Relaxed surfaces of NbO2 (P42/mnm)

Miller indices refer to the conventional cell with roughly a = 4.9 Å, c = 2.9 Å. A slab's termination, or an adsorbate's site, needn't be the most stable one. Unless it was free, the lattice is the bulk crystal's, which may come from another functional.

A (100) slab (4 Nb and 8 O atoms), relaxed in RPBE:
12
Lattice="2.9279 0 0 0 4.9984 0 0 0 24.3894" pbc="T T F"
O 0 3.074 7.325
Nb 1.464 2.635 8.522
O 0 1.391 9.256
O 1.464 3.986 9.845
Nb 0 0.136 10.972
O 1.464 1.284 11.947
O 0 3.783 12.442
Nb 1.464 2.635 13.417
O 0 1.487 14.545
O 1.464 3.891 15.133
Nb 0 0.136 15.868
O 1.464 0.575 17.064

A (100) slab with N added as an adsorbate (1 N, 8 Nb and 16 O atoms), relaxed in RPBE with the first 16 atoms held:
25
Lattice="2.9279 4.9984 0 -2.9279 4.9984 0 0 0 24.3894" pbc="T T F"
O 0 3.074 6.075
O 0 8.072 6.075
Nb -1.464 2.635 7.272
Nb 1.464 2.635 7.272
O 0 1.391 8.006
O 0 6.39 8.006
O -1.464 3.986 8.595
O 1.464 3.986 8.595
Nb 0 0.136 9.722
Nb 0 5.134 9.722
O -1.464 6.283 10.697
O 1.464 6.283 10.697
O 0 3.783 11.192
O 0 8.782 11.192
Nb -1.464 2.635 12.167
Nb 1.464 2.635 12.167
O 0 1.535 13.048
O 0 6.705 13.082
O -1.426 4.008 13.665
O 1.427 4.009 13.665
Nb 0.001 0.298 14.978
Nb 0.001 3.864 15.134
N -0.003 2.084 15.617
O -1.475 4.763 16.07
O 1.482 4.756 16.072

A (100) slab (8 Nb and 16 O atoms), relaxed in RPBE with the first 16 atoms held:
24
Lattice="2.9279 4.9984 0 -2.9279 4.9984 0 0 0 24.3894" pbc="T T F"
O 0 3.074 6.075
O 0 8.072 6.075
Nb -1.464 2.635 7.272
Nb 1.464 2.635 7.272
O 0 1.391 8.006
O 0 6.39 8.006
O -1.464 3.986 8.595
O 1.464 3.986 8.595
Nb 0 0.136 9.722
Nb 0 5.134 9.722
O -1.464 6.283 10.697
O 1.464 6.283 10.697
O 0 3.783 11.192
O 0 8.782 11.192
Nb -1.464 2.635 12.167
Nb 1.464 2.635 12.167
O 0 6.633 13.037
O -1.571 3.974 13.804
O 1.572 3.974 13.804
Nb 0 3.338 14.918
O 0 1.459 15.291
Nb 0 9.544 15.294
O -1.434 3.953 16.258
O 1.435 3.952 16.258
